Relaxed structures from a DFT study of these cases:
- a 2-atom Ta cluster on α-cristobalite SiO2(101) with 4.9 F per nm²
- a single Ta adatom on α-cristobalite SiO2(101) with 4.9 F per nm²
- a 3-atom Ta cluster on α-cristobalite SiO2(101) with 4.9 F per nm²
- a 4-atom Ta cluster on α-cristobalite SiO2(101) with 4.9 F per nm²
- a 5-atom Ta cluster on α-cristobalite SiO2(101) with 4.9 F per nm²
- a 6-atom Ta cluster on α-cristobalite SiO2(101) with 4.9 F per nm²

They can include metastable forms and reference structures, such as a clean host or a free molecule. Learned potentials proposed many of the starting structures, and made any amorphous part.

A slab (F8H8O56Si32Ta, net moment 3 μB), relaxed in r2SCAN+rVV10 with the first 40 atoms held:
105
Lattice="12.8567 0 0 -2.0524 12.6918 0 0 0 26.7" pbc="T T F"
H 7.08 2.814 2
H 3.353 5.987 2
H -0.375 9.16 2
H 8.755 12.333 2
H 1.73 0.184 2.474
H 10.859 3.357 2.474
H 7.132 6.53 2.474
H 3.405 9.703 2.474
O 5.86 1.102 3.332
O 2.133 4.275 3.332
O 11.262 7.448 3.332
O 7.535 10.621 3.332
Si 6.589 2.542 3.355
Si 2.862 5.715 3.355
Si -0.866 8.888 3.355
Si 8.264 12.061 3.355
Si 2.254 0.294 3.843
O 9.267 0.518 3.774
Si 11.383 3.467 3.843
O 5.539 3.691 3.774
Si 7.656 6.64 3.843
O 1.812 6.864 3.774
Si 3.929 9.813 3.843
O 10.941 10.037 3.774
O 0 2.816 3.898
O 9.129 5.989 3.898
O 5.402 9.162 3.898
O 1.675 12.335 3.898
Si 5.232 0.017 4.345
O 2.383 1.84 4.29
Si 1.505 3.19 4.345
O 11.512 5.013 4.29
Si 10.634 6.363 4.345
O 7.785 8.186 4.29
Si 6.907 9.536 4.345
O 4.058 11.359 4.29
O 7.806 2.578 4.414
O 4.078 5.75 4.414
O 0.351 8.923 4.414
O 9.48 12.096 4.414
Si 5.371 4.898 4.838
Si 1.652 8.062 4.845
Si 10.78 11.238 4.843
Si 9.104 1.72 4.86
O 10.414 2.667 4.861
O 6.679 5.848 4.87
O 2.954 9.021 4.869
O -0.772 12.192 4.869
O 5.275 0.648 5.834
O 1.553 3.812 5.837
O 10.649 7.011 5.833
O 6.931 10.134 5.848
O 5.078 4.371 6.335
O 1.493 7.429 6.323
O 10.595 10.622 6.324
O 8.932 1.133 6.352
O 9.624 5.048 7.213
Si 4.842 0.244 7.334
O 0.514 1.937 7.335
Si 1.141 3.424 7.348
Si 10.227 6.53 7.322
O 2.153 11.453 7.28
O 7.369 3.688 7.377
O 5.887 8.254 7.36
Si 6.517 9.752 7.357
Si 5.918 4.274 7.707
O -0.065 10.107 7.741
O 11.085 0.695 7.811
Si 9.567 1.257 7.845
O 3.669 6.861 7.774
Si 2.169 7.496 7.79
Si -1.57 10.688 7.784
O 3.737 1.286 7.876
O 0.044 4.471 7.888
O 9.105 7.548 7.948
O 5.419 10.792 7.905
O 6.115 0.302 8.32
Si 12.592 0.916 8.311
O 2.436 3.513 8.311
Si 8.707 4.156 8.294
O 11.513 6.65 8.296
Si 5.146 7.19 8.303
O 2.282 9.03 8.279
O 7.814 9.808 8.313
Si 1.432 10.396 8.256
O -1.533 12.203 8.328
O 9.559 2.754 8.423
O 6.062 5.816 8.374
O 8.714 0.276 8.806
Si 3.663 2.598 8.811
O 5.049 3.42 8.759
Si -0.099 5.776 8.821
O 1.257 6.647 8.804
Si 9.054 8.916 8.817
O 10.421 9.746 8.764
Si 5.309 12.114 8.835
F 1.401 10.994 9.71
F -0.243 1.512 9.767
F 5.069 7.745 9.776
Ta 7.694 5.677 10.098
F 3.419 2.176 10.299
F -0.365 5.344 10.303
F 8.81 8.539 10.329
F 5.036 11.66 10.31
F 7.95 5.327 11.903

A slab (F8H8O56Si32Ta, net moment 3 μB), relaxed in r2SCAN+rVV10 with the first 40 atoms held:
105
Lattice="12.8567 0 0 -2.0524 12.6918 0 0 0 26.7" pbc="T T F"
H 7.08 2.814 2
H 3.353 5.987 2
H -0.375 9.16 2
H 8.755 12.333 2
H 1.73 0.184 2.474
H 10.859 3.357 2.474
H 7.132 6.53 2.474
H 3.405 9.703 2.474
O 5.86 1.102 3.332
O 2.133 4.275 3.332
O 11.262 7.448 3.332
O 7.535 10.621 3.332
Si 6.589 2.542 3.355
Si 2.862 5.715 3.355
Si -0.866 8.888 3.355
Si 8.264 12.061 3.355
Si 2.254 0.294 3.843
O 9.267 0.518 3.774
Si 11.383 3.467 3.843
O 5.539 3.691 3.774
Si 7.656 6.64 3.843
O 1.812 6.864 3.774
Si 3.929 9.813 3.843
O 10.941 10.037 3.774
O 0 2.816 3.898
O 9.129 5.989 3.898
O 5.402 9.162 3.898
O 1.675 12.335 3.898
Si 5.232 0.017 4.345
O 2.383 1.84 4.29
Si 1.505 3.19 4.345
O 11.512 5.013 4.29
Si 10.634 6.363 4.345
O 7.785 8.186 4.29
Si 6.907 9.536 4.345
O 4.058 11.359 4.29
O 7.806 2.578 4.414
O 4.078 5.75 4.414
O 0.351 8.923 4.414
O 9.48 12.096 4.414
Si 9.104 1.719 4.846
Si 5.376 4.892 4.846
Si 1.649 8.065 4.847
Si 10.779 11.238 4.846
O 10.408 2.673 4.866
O 6.68 5.847 4.865
O 2.953 9.02 4.865
O -0.774 12.193 4.865
O 5.266 0.651 5.831
O 1.535 3.821 5.832
O 10.663 6.994 5.832
O 6.939 10.168 5.832
O 8.903 1.123 6.331
O 5.176 4.296 6.331
O 1.45 7.471 6.332
O 10.575 10.646 6.332
Si 4.719 0.375 7.323
O 0.248 2.114 7.326
Si 0.987 3.55 7.325
O 9.374 5.287 7.324
Si 10.119 6.72 7.325
O 5.656 8.458 7.327
Si 6.392 9.895 7.324
O 1.934 11.627 7.32
O 3.672 1.529 7.739
O -0.059 4.704 7.738
O 9.073 7.877 7.738
O 5.348 11.051 7.738
Si 9.518 1.279 7.819
Si 5.791 4.449 7.819
Si 2.066 7.619 7.821
Si -1.661 10.8 7.818
O 10.99 0.621 7.881
O 7.262 3.791 7.882
O 3.541 6.966 7.878
O -0.187 10.148 7.867
O 9.662 2.832 8.233
O 5.938 6.003 8.234
O 2.211 9.173 8.236
O -1.52 12.352 8.236
Si 12.495 0.994 8.309
Si 8.769 4.166 8.307
Si 5.045 7.337 8.308
Si 1.32 10.508 8.3
O 5.936 0.419 8.38
O 2.207 3.589 8.38
O 11.337 6.76 8.379
O 7.612 9.938 8.379
O 8.54 0.507 8.837
Si 3.507 2.738 8.797
O 4.812 3.677 8.836
Si -0.219 5.91 8.803
O 1.094 6.836 8.835
Si 8.911 9.084 8.796
O 10.217 10.024 8.835
Si 5.184 12.258 8.798
F 12.523 1.553 9.778
F 8.797 4.722 9.777
F 5.076 7.894 9.778
F 1.364 11.089 9.766
F 3.297 2.153 10.235
F -0.431 5.313 10.235
F 8.697 8.505 10.236
F 4.97 11.676 10.236
Ta -0.541 9.23 11.672

A slab (F8H8O56Si32Ta, net moment 3 μB), relaxed in r2SCAN+rVV10 with the first 40 atoms held:
105
Lattice="12.8567 0 0 -2.0524 12.6918 0 0 0 26.7" pbc="T T F"
H 7.08 2.814 2
H 3.353 5.987 2
H -0.375 9.16 2
H 8.755 12.333 2
H 1.73 0.184 2.474
H 10.859 3.357 2.474
H 7.132 6.53 2.474
H 3.405 9.703 2.474
O 5.86 1.102 3.332
O 2.133 4.275 3.332
O 11.262 7.448 3.332
O 7.535 10.621 3.332
Si 6.589 2.542 3.355
Si 2.862 5.715 3.355
Si -0.866 8.888 3.355
Si 8.264 12.061 3.355
Si 2.254 0.294 3.843
O 9.267 0.518 3.774
Si 11.383 3.467 3.843
O 5.539 3.691 3.774
Si 7.656 6.64 3.843
O 1.812 6.864 3.774
Si 3.929 9.813 3.843
O 10.941 10.037 3.774
O 0 2.816 3.898
O 9.129 5.989 3.898
O 5.402 9.162 3.898
O 1.675 12.335 3.898
Si 5.232 0.017 4.345
O 2.383 1.84 4.29
Si 1.505 3.19 4.345
O 11.512 5.013 4.29
Si 10.634 6.363 4.345
O 7.785 8.186 4.29
Si 6.907 9.536 4.345
O 4.058 11.359 4.29
O 7.806 2.578 4.414
O 4.078 5.75 4.414
O 0.351 8.923 4.414
O 9.48 12.096 4.414
Si 9.103 1.718 4.846
Si 5.376 4.892 4.845
Si 1.649 8.064 4.846
Si 10.777 11.238 4.845
O 10.407 2.673 4.866
O 6.68 5.847 4.865
O 2.953 9.02 4.865
O -0.774 12.191 4.866
O 5.268 0.649 5.832
O 1.535 3.819 5.833
O 10.666 6.993 5.832
O 6.94 10.167 5.833
O 8.903 1.125 6.332
O 5.176 4.298 6.331
O 1.449 7.472 6.332
O 10.565 10.648 6.331
Si 4.719 0.37 7.322
O 0.246 2.104 7.318
Si 0.984 3.542 7.324
O 9.374 5.279 7.315
Si 10.118 6.713 7.323
O 5.66 8.452 7.324
Si 6.394 9.89 7.325
O 1.938 11.62 7.314
O 3.668 1.52 7.736
O -0.065 4.694 7.739
O 9.069 7.868 7.735
O 5.347 11.045 7.739
Si 9.518 1.276 7.821
Si 5.79 4.447 7.821
Si 2.065 7.615 7.821
O -0.188 10.145 7.846
Si -1.663 10.797 7.813
O 10.988 0.614 7.885
O 7.261 3.786 7.885
O 3.54 6.964 7.879
O 9.663 2.83 8.237
O 5.937 5.999 8.241
O 2.207 9.17 8.241
O -1.522 12.347 8.24
Si 12.494 0.991 8.309
Si 8.768 4.163 8.306
Si 5.045 7.335 8.309
Si 1.315 10.504 8.292
O 5.933 0.413 8.383
O 2.201 3.579 8.383
O 11.334 6.753 8.381
O 7.616 9.936 8.379
O 8.537 0.503 8.836
Si 3.504 2.729 8.796
O 4.807 3.67 8.832
Si -0.222 5.902 8.803
O 1.092 6.828 8.831
Si 8.912 9.075 8.795
O 10.225 10.009 8.834
Si 5.183 12.253 8.799
F 12.527 1.558 9.774
F 8.8 4.731 9.771
F 5.075 7.9 9.775
F 1.342 11.09 9.76
F 3.297 2.141 10.232
F -0.434 5.309 10.236
F 8.697 8.496 10.234
F 4.97 11.667 10.236
Ta -0.603 9.49 11.572

A slab (F8H8O56Si32Ta, net moment 3 μB), relaxed in r2SCAN+rVV10 with the first 40 atoms held:
105
Lattice="12.8567 0 0 -2.0524 12.6918 0 0 0 26.7" pbc="T T F"
H 7.08 2.814 2
H 3.353 5.987 2
H -0.375 9.16 2
H 8.755 12.333 2
H 1.73 0.184 2.474
H 10.859 3.357 2.474
H 7.132 6.53 2.474
H 3.405 9.703 2.474
O 5.86 1.102 3.332
O 2.133 4.275 3.332
O 11.262 7.448 3.332
O 7.535 10.621 3.332
Si 6.589 2.542 3.355
Si 2.862 5.715 3.355
Si -0.866 8.888 3.355
Si 8.264 12.061 3.355
Si 2.254 0.294 3.843
O 9.267 0.518 3.774
Si 11.383 3.467 3.843
O 5.539 3.691 3.774
Si 7.656 6.64 3.843
O 1.812 6.864 3.774
Si 3.929 9.813 3.843
O 10.941 10.037 3.774
O 0 2.816 3.898
O 9.129 5.989 3.898
O 5.402 9.162 3.898
O 1.675 12.335 3.898
Si 5.232 0.017 4.345
O 2.383 1.84 4.29
Si 1.505 3.19 4.345
O 11.512 5.013 4.29
Si 10.634 6.363 4.345
O 7.785 8.186 4.29
Si 6.907 9.536 4.345
O 4.058 11.359 4.29
O 7.806 2.578 4.414
O 4.078 5.75 4.414
O 0.351 8.923 4.414
O 9.48 12.096 4.414
Si 5.372 4.895 4.838
Si 1.652 8.062 4.844
Si 10.78 11.24 4.839
Si 9.104 1.72 4.86
O 10.415 2.664 4.857
O 6.677 5.848 4.869
O 2.953 9.022 4.868
O -0.772 12.192 4.867
O 5.279 0.637 5.838
O 1.548 3.789 5.846
O 10.619 7.026 5.835
O 6.939 10.151 5.84
O 5.094 4.348 6.328
O 1.498 7.424 6.319
O 10.592 10.62 6.314
O 8.937 1.133 6.352
O 9.648 4.977 7.1
Si 4.859 0.243 7.344
Si 10.224 6.458 7.304
O 5.839 8.27 7.292
Si 6.513 9.743 7.337
O 2.159 11.456 7.307
O 0.557 1.88 7.355
Si 1.152 3.382 7.358
O 7.372 3.653 7.412
Si 5.932 4.284 7.706
O -0.057 10.093 7.723
O 11.098 0.681 7.793
Si 9.584 1.251 7.839
O 3.667 6.843 7.786
Si 2.17 7.479 7.789
Si -1.573 10.642 7.771
O 3.775 1.304 7.888
O 0.04 4.412 7.905
O 5.448 10.794 7.918
O 9.062 7.397 8.045
O 6.137 0.297 8.323
Si 12.599 0.875 8.322
O 2.443 3.503 8.321
Si 8.744 4.146 8.257
O 6.11 5.846 8.29
O 11.51 6.589 8.271
Si 5.161 7.188 8.264
O 2.279 9.013 8.283
O 7.821 9.729 8.283
Si 1.433 10.382 8.261
O 9.588 2.744 8.423
O -1.57 12.136 8.371
O 10.433 9.624 8.693
O 8.736 0.276 8.811
Si 3.686 2.615 8.825
O 5.05 3.471 8.778
Si -0.098 5.733 8.816
O 1.248 6.62 8.785
Si 9.046 8.845 8.817
Si 5.331 12.115 8.844
F 5.125 7.75 9.736
F 1.378 10.962 9.721
F 12.606 1.478 9.773
Ta 7.926 5.883 9.934
F 3.448 2.183 10.311
F -0.361 5.329 10.305
F 5.06 11.663 10.319
F 8.826 8.559 10.357
F 8.182 5.653 11.761

A slab (F8H8O56Si32Ta, net moment 3 μB), relaxed in PBEsol with the first 40 atoms held:
105
Lattice="12.8567 0 0 -2.0524 12.6918 0 0 0 26.7" pbc="T T F"
H 7.08 2.814 2
H 3.353 5.987 2
H -0.375 9.16 2
H 8.755 12.333 2
H 1.73 0.184 2.474
H 10.859 3.357 2.474
H 7.132 6.53 2.474
H 3.405 9.703 2.474
O 5.86 1.102 3.332
O 2.133 4.275 3.332
O 11.262 7.448 3.332
O 7.535 10.621 3.332
Si 6.589 2.542 3.355
Si 2.862 5.715 3.355
Si -0.866 8.888 3.355
Si 8.264 12.061 3.355
Si 2.254 0.294 3.843
O 9.267 0.518 3.774
Si 11.383 3.467 3.843
O 5.539 3.691 3.774
Si 7.656 6.64 3.843
O 1.812 6.864 3.774
Si 3.929 9.813 3.843
O 10.941 10.037 3.774
O 0 2.816 3.898
O 9.129 5.989 3.898
O 5.402 9.162 3.898
O 1.675 12.335 3.898
Si 5.232 0.017 4.345
O 2.383 1.84 4.29
Si 1.505 3.19 4.345
O 11.512 5.013 4.29
Si 10.634 6.363 4.345
O 7.785 8.186 4.29
Si 6.907 9.536 4.345
O 4.058 11.359 4.29
O 7.806 2.578 4.414
O 4.078 5.75 4.414
O 0.351 8.923 4.414
O 9.48 12.096 4.414
Si 9.107 1.718 4.859
O 10.414 2.675 4.883
Si 5.379 4.891 4.858
O 6.686 5.849 4.882
Si 1.652 8.064 4.859
O 2.96 9.021 4.882
Si 10.78 11.237 4.859
O -0.768 12.193 4.882
O 5.265 0.642 5.845
O 1.535 3.814 5.845
O 10.664 6.987 5.844
O 6.937 10.16 5.845
O 8.905 1.13 6.355
O 5.178 4.303 6.355
O 1.451 7.477 6.356
O 10.568 10.653 6.355
Si 4.726 0.378 7.349
Si 0.991 3.551 7.349
Si 10.122 6.721 7.348
O 0.246 2.112 7.368
O 9.373 5.285 7.366
O 5.658 8.461 7.377
Si 6.401 9.9 7.351
O 1.938 11.627 7.371
O 3.671 1.538 7.755
O -0.059 4.713 7.758
O 9.071 7.885 7.755
Si -1.655 10.804 7.845
O 5.351 11.063 7.759
O 10.993 0.605 7.918
Si 9.525 1.284 7.851
O 7.265 3.776 7.918
Si 5.796 4.455 7.851
O 3.543 6.955 7.914
Si 2.071 7.626 7.852
O -0.179 10.136 7.873
O 9.685 2.838 8.28
O 5.957 6.009 8.283
O 2.229 9.18 8.288
O -1.499 12.356 8.282
O 5.945 0.443 8.414
Si 12.497 0.994 8.363
O 2.211 3.606 8.413
Si 8.769 4.166 8.362
O 11.342 6.78 8.411
Si 5.046 7.339 8.365
O 7.625 9.963 8.41
Si 1.316 10.508 8.356
Si 3.511 2.741 8.831
Si -0.216 5.916 8.836
Si 8.917 9.086 8.83
Si 5.19 12.265 8.834
O 8.549 0.518 8.886
O 4.818 3.686 8.882
O 1.1 6.849 8.883
O 10.235 10.022 8.883
F 12.52 1.544 9.843
F 8.792 4.716 9.841
F 5.065 7.885 9.847
F 1.342 11.087 9.835
F 3.294 2.151 10.275
F -0.435 5.323 10.278
F 8.69 8.502 10.275
F 4.968 11.677 10.277
Ta -0.522 9.389 11.586

A slab (F8H8O56Si32Ta, net moment 3 μB), relaxed in rev-vdW-DF2 with the first 40 atoms held:
105
Lattice="12.8567 0 0 -2.0524 12.6918 0 0 0 26.7" pbc="T T F"
H 7.08 2.814 2
H 3.353 5.987 2
H -0.375 9.16 2
H 8.755 12.333 2
H 1.73 0.184 2.474
H 10.859 3.357 2.474
H 7.132 6.53 2.474
H 3.405 9.703 2.474
O 5.86 1.102 3.332
O 2.133 4.275 3.332
O 11.262 7.448 3.332
O 7.535 10.621 3.332
Si 6.589 2.542 3.355
Si 2.862 5.715 3.355
Si -0.866 8.888 3.355
Si 8.264 12.061 3.355
Si 2.254 0.294 3.843
O 9.267 0.518 3.774
Si 11.383 3.467 3.843
O 5.539 3.691 3.774
Si 7.656 6.64 3.843
O 1.812 6.864 3.774
Si 3.929 9.813 3.843
O 10.941 10.037 3.774
O 0 2.816 3.898
O 9.129 5.989 3.898
O 5.402 9.162 3.898
O 1.675 12.335 3.898
Si 5.232 0.017 4.345
O 2.383 1.84 4.29
Si 1.505 3.19 4.345
O 11.512 5.013 4.29
Si 10.634 6.363 4.345
O 7.785 8.186 4.29
Si 6.907 9.536 4.345
O 4.058 11.359 4.29
O 7.806 2.578 4.414
O 4.078 5.75 4.414
O 0.351 8.923 4.414
O 9.48 12.096 4.414
Si 9.105 1.715 4.865
O 10.416 2.674 4.892
Si 5.377 4.888 4.865
O 6.688 5.848 4.892
Si 1.65 8.061 4.865
O 2.961 9.021 4.892
Si 10.778 11.234 4.864
O -0.766 12.192 4.892
O 5.267 0.656 5.843
O 1.536 3.825 5.845
O 10.666 7 5.844
O 6.938 10.173 5.844
O 8.894 1.111 6.358
O 5.166 4.285 6.357
O 1.438 7.458 6.357
O 10.557 10.633 6.357
Si 4.706 0.375 7.34
O 0.237 2.093 7.335
Si 0.971 3.545 7.341
O 9.365 5.269 7.334
Si 10.103 6.717 7.34
O 5.647 8.445 7.343
Si 6.38 9.896 7.343
O 1.929 11.611 7.331
O 3.636 1.526 7.746
O -0.094 4.699 7.748
O 9.038 7.873 7.748
Si -1.66 10.778 7.848
O 5.315 11.051 7.751
O 10.99 0.573 7.917
Si 9.52 1.26 7.855
O 7.262 3.746 7.917
Si 5.791 4.431 7.855
O 3.539 6.923 7.913
Si 2.065 7.601 7.855
O -0.183 10.103 7.872
Si 12.5 0.975 8.346
O 9.692 2.82 8.275
Si 8.772 4.15 8.345
O 5.963 5.991 8.278
Si 5.048 7.324 8.348
O 2.234 9.163 8.28
Si 1.319 10.494 8.332
O -1.491 12.336 8.276
O 5.915 0.436 8.422
O 2.183 3.6 8.422
O 11.315 6.776 8.419
O 7.597 9.958 8.418
Si 3.484 2.727 8.834
Si -0.242 5.901 8.836
Si 8.891 9.074 8.832
Si 5.162 12.252 8.837
O 8.532 0.497 8.888
O 4.801 3.667 8.884
O 1.082 6.83 8.884
O 10.222 9.999 8.886
F 12.531 1.551 9.823
F 8.804 4.727 9.821
F 5.073 7.896 9.826
F 1.347 11.092 9.81
F 3.266 2.122 10.277
F -0.462 5.297 10.279
F 8.663 8.475 10.276
F 4.94 11.648 10.28
Ta -0.57 9.523 11.801

A slab (F8H8O56Si32Ta2), relaxed in r2SCAN+rVV10 with the first 40 atoms held:
106
Lattice="12.8567 0 0 -2.0524 12.6918 0 0 0 26.7" pbc="T T F"
H 7.08 2.814 2
H 3.353 5.987 2
H -0.375 9.16 2
H 8.755 12.333 2
H 1.73 0.184 2.474
H 10.859 3.357 2.474
H 7.132 6.53 2.474
H 3.405 9.703 2.474
O 5.86 1.102 3.332
O 2.133 4.275 3.332
O 11.262 7.448 3.332
O 7.535 10.621 3.332
Si 6.589 2.542 3.355
Si 2.862 5.715 3.355
Si -0.866 8.888 3.355
Si 8.264 12.061 3.355
Si 2.254 0.294 3.843
O 9.267 0.518 3.774
Si 11.383 3.467 3.843
O 5.539 3.691 3.774
Si 7.656 6.64 3.843
O 1.812 6.864 3.774
Si 3.929 9.813 3.843
O 10.941 10.037 3.774
O 0 2.816 3.898
O 9.129 5.989 3.898
O 5.402 9.162 3.898
O 1.675 12.335 3.898
Si 5.232 0.017 4.345
O 2.383 1.84 4.29
Si 1.505 3.19 4.345
O 11.512 5.013 4.29
Si 10.634 6.363 4.345
O 7.785 8.186 4.29
Si 6.907 9.536 4.345
O 4.058 11.359 4.29
O 7.806 2.578 4.414
O 4.078 5.75 4.414
O 0.351 8.923 4.414
O 9.48 12.096 4.414
Si 5.375 4.893 4.843
Si 1.649 8.066 4.844
Si 10.777 11.244 4.838
Si 9.107 1.713 4.85
O 10.402 2.68 4.863
O 6.68 5.846 4.866
O 2.952 9.022 4.867
O -0.766 12.182 4.866
O 5.261 0.646 5.835
O 1.533 3.782 5.848
O 10.68 7.015 5.825
O 6.943 10.172 5.83
O 8.95 1.067 6.32
O 5.149 4.319 6.333
O 1.451 7.486 6.336
O 10.548 10.657 6.323
Si 4.73 0.41 7.336
O 9.358 5.307 7.267
Si 10.117 6.728 7.309
O 5.626 8.495 7.325
Si 6.393 9.917 7.322
Si 1.013 3.523 7.36
O 1.92 11.67 7.374
O 0.354 2.068 7.472
O -0.022 4.715 7.724
O 9.071 7.882 7.729
O 5.359 11.082 7.736
Si 9.574 1.273 7.806
O 3.696 1.573 7.751
O 7.248 3.827 7.84
Si 5.788 4.494 7.807
Si 2.055 7.636 7.826
O -0.203 10.131 7.827
Si -1.683 10.799 7.795
O 3.527 6.986 7.906
O 11.053 0.674 7.951
O 9.618 2.848 8.13
Si 8.76 4.181 8.247
O 5.941 6.048 8.218
O 2.2 9.196 8.248
Si 5.036 7.37 8.31
Si 1.289 10.512 8.281
O -1.505 12.334 8.284
O 5.954 0.449 8.383
O 2.257 3.668 8.394
O 11.319 6.738 8.386
O 7.611 9.941 8.382
Si 12.486 1.138 8.637
O 8.571 0.527 8.836
Si 3.538 2.792 8.803
Si -0.218 5.904 8.787
O 1.062 6.883 8.841
Si 8.908 9.082 8.794
O 10.231 10.001 8.832
Si 5.212 12.293 8.792
O 4.843 3.727 8.855
F 11.814 2.643 9.49
F 8.817 4.729 9.723
F 5.078 7.925 9.782
F 1.23 11.056 9.782
F 3.381 2.19 10.246
F -0.407 5.338 10.241
F 8.698 8.499 10.233
F 4.983 11.709 10.231
Ta -1.077 12.604 10.436
Ta 12.413 1.593 11.201

A slab (F8H8O56Si32Ta2), relaxed in r2SCAN+rVV10 with the first 40 atoms held:
106
Lattice="12.8567 0 0 -2.0524 12.6918 0 0 0 26.7" pbc="T T F"
H 7.08 2.814 2
H 3.353 5.987 2
H -0.375 9.16 2
H 8.755 12.333 2
H 1.73 0.184 2.474
H 10.859 3.357 2.474
H 7.132 6.53 2.474
H 3.405 9.703 2.474
O 5.86 1.102 3.332
O 2.133 4.275 3.332
O 11.262 7.448 3.332
O 7.535 10.621 3.332
Si 6.589 2.542 3.355
Si 2.862 5.715 3.355
Si -0.866 8.888 3.355
Si 8.264 12.061 3.355
Si 2.254 0.294 3.843
O 9.267 0.518 3.774
Si 11.383 3.467 3.843
O 5.539 3.691 3.774
Si 7.656 6.64 3.843
O 1.812 6.864 3.774
Si 3.929 9.813 3.843
O 10.941 10.037 3.774
O 0 2.816 3.898
O 9.129 5.989 3.898
O 5.402 9.162 3.898
O 1.675 12.335 3.898
Si 5.232 0.017 4.345
O 2.383 1.84 4.29
Si 1.505 3.19 4.345
O 11.512 5.013 4.29
Si 10.634 6.363 4.345
O 7.785 8.186 4.29
Si 6.907 9.536 4.345
O 4.058 11.359 4.29
O 7.806 2.578 4.414
O 4.078 5.75 4.414
O 0.351 8.923 4.414
O 9.48 12.096 4.414
Si 9.101 1.717 4.848
Si 5.38 4.893 4.836
Si 1.657 8.068 4.848
Si 10.776 11.238 4.845
O 10.404 2.675 4.865
O 6.681 5.851 4.865
O 2.955 9.024 4.867
O -0.774 12.188 4.866
O 5.234 0.634 5.839
O 1.516 3.822 5.834
O 10.646 7.004 5.825
O 6.956 10.184 5.824
O 8.886 1.119 6.331
O 5.185 4.279 6.305
O 10.551 10.641 6.326
O 1.537 7.484 6.363
O 0.07 2.064 7.143
Si 0.91 3.438 7.28
Si 10.162 6.734 7.337
O 5.652 8.459 7.264
Si 6.395 9.9 7.307
Si 4.681 0.437 7.355
O 9.463 5.28 7.402
O 1.881 11.679 7.382
O 5.344 11.041 7.726
Si 9.487 1.248 7.827
O 3.718 1.624 7.789
O 7.295 3.792 7.847
Si 5.81 4.421 7.783
O -0.08 4.633 7.759
O 9.108 7.865 7.787
Si -1.697 10.815 7.813
O 10.931 0.532 7.901
Si 2.08 7.685 7.868
O -0.231 10.152 7.875
O 3.581 7.104 8.149
Si 12.436 0.983 8.237
O 9.676 2.8 8.237
O 5.96 5.996 8.159
O -1.536 12.371 8.209
Si 8.794 4.142 8.326
O 11.46 6.834 8.296
O 2.119 9.216 8.319
O 5.934 0.41 8.378
O 2.05 3.277 8.4
Si 5.176 7.379 8.355
O 7.595 9.907 8.381
Si 1.246 10.576 8.353
O 4.79 3.692 8.789
Si -0.217 5.859 8.792
O 1.192 6.7 8.838
Si 8.907 9.09 8.822
O 10.187 10.06 8.848
Si 5.158 12.239 8.798
O 8.507 0.497 8.854
Si 3.477 2.636 9.127
Ta 2.966 5.116 9.419
F 12.517 1.64 9.663
F 8.782 4.663 9.809
F 5.445 7.978 9.779
F 1.223 11.099 9.831
F 3.573 1.465 10.217
F -0.586 5.382 10.234
F 4.948 11.622 10.223
F 8.702 8.523 10.267
Ta 3.025 4.571 11.56

A slab (F8H8O56Si32Ta2), relaxed in r2SCAN+rVV10 with the first 40 atoms held:
106
Lattice="12.8567 0 0 -2.0524 12.6918 0 0 0 26.7" pbc="T T F"
H 7.08 2.814 2
H 3.353 5.987 2
H -0.375 9.16 2
H 8.755 12.333 2
H 1.73 0.184 2.474
H 10.859 3.357 2.474
H 7.132 6.53 2.474
H 3.405 9.703 2.474
O 5.86 1.102 3.332
O 2.133 4.275 3.332
O 11.262 7.448 3.332
O 7.535 10.621 3.332
Si 6.589 2.542 3.355
Si 2.862 5.715 3.355
Si -0.866 8.888 3.355
Si 8.264 12.061 3.355
Si 2.254 0.294 3.843
O 9.267 0.518 3.774
Si 11.383 3.467 3.843
O 5.539 3.691 3.774
Si 7.656 6.64 3.843
O 1.812 6.864 3.774
Si 3.929 9.813 3.843
O 10.941 10.037 3.774
O 0 2.816 3.898
O 9.129 5.989 3.898
O 5.402 9.162 3.898
O 1.675 12.335 3.898
Si 5.232 0.017 4.345
O 2.383 1.84 4.29
Si 1.505 3.19 4.345
O 11.512 5.013 4.29
Si 10.634 6.363 4.345
O 7.785 8.186 4.29
Si 6.907 9.536 4.345
O 4.058 11.359 4.29
O 7.806 2.578 4.414
O 4.078 5.75 4.414
O 0.351 8.923 4.414
O 9.48 12.096 4.414
Si 9.105 1.721 4.846
Si 5.376 4.893 4.846
Si 1.646 8.065 4.843
Si 10.776 11.237 4.842
O 10.409 2.673 4.865
O 6.68 5.846 4.865
O 2.952 9.018 4.865
O -0.775 12.19 4.866
O 5.263 0.64 5.836
O 1.547 3.824 5.831
O 10.693 7.001 5.821
O 6.937 10.151 5.837
O 8.912 1.15 6.342
O 5.182 4.298 6.333
O 1.419 7.48 6.328
O 10.561 10.645 6.327
Si 4.726 0.366 7.33
O 0.269 2.113 7.321
Si 1.007 3.549 7.323
Si 10.151 6.787 7.322
O 1.94 11.619 7.345
O 9.386 5.354 7.352
O 5.687 8.492 7.426
Si 6.452 9.916 7.362
O 3.669 1.511 7.743
O -0.043 4.693 7.746
O 9.168 7.986 7.698
O 5.403 11.091 7.74
Si 9.524 1.326 7.829
Si 5.79 4.458 7.823
O 3.552 6.982 7.782
Si 2.074 7.616 7.798
Si -1.666 10.802 7.798
O 10.993 0.661 7.904
O 7.277 3.834 7.889
O -0.195 10.137 7.857
O 9.674 2.885 8.236
O 2.2 9.164 8.245
O -1.512 12.355 8.219
Si 12.511 1.002 8.304
Si 8.78 4.22 8.307
O 5.898 6 8.266
Si 5.025 7.348 8.332
Si 1.309 10.496 8.304
O 5.944 0.421 8.385
O 2.227 3.588 8.378
O 11.39 6.783 8.359
O 7.682 10 8.389
Si 3.519 2.725 8.795
O 4.834 3.647 8.834
Si -0.193 5.912 8.793
O 1.135 6.819 8.837
Si 5.212 12.286 8.8
O 8.539 0.574 8.855
O 10.224 10.056 8.86
Si 8.813 8.963 8.979
F 7.573 7.771 9.623
F 12.571 1.543 9.782
F 8.803 4.772 9.791
F 4.871 7.836 9.82
F 1.293 11.039 9.784
F 3.3 2.148 10.236
F -0.424 5.333 10.233
F 5.002 11.704 10.241
Ta 10.284 9.641 10.981
Ta 8.88 7.822 11.292
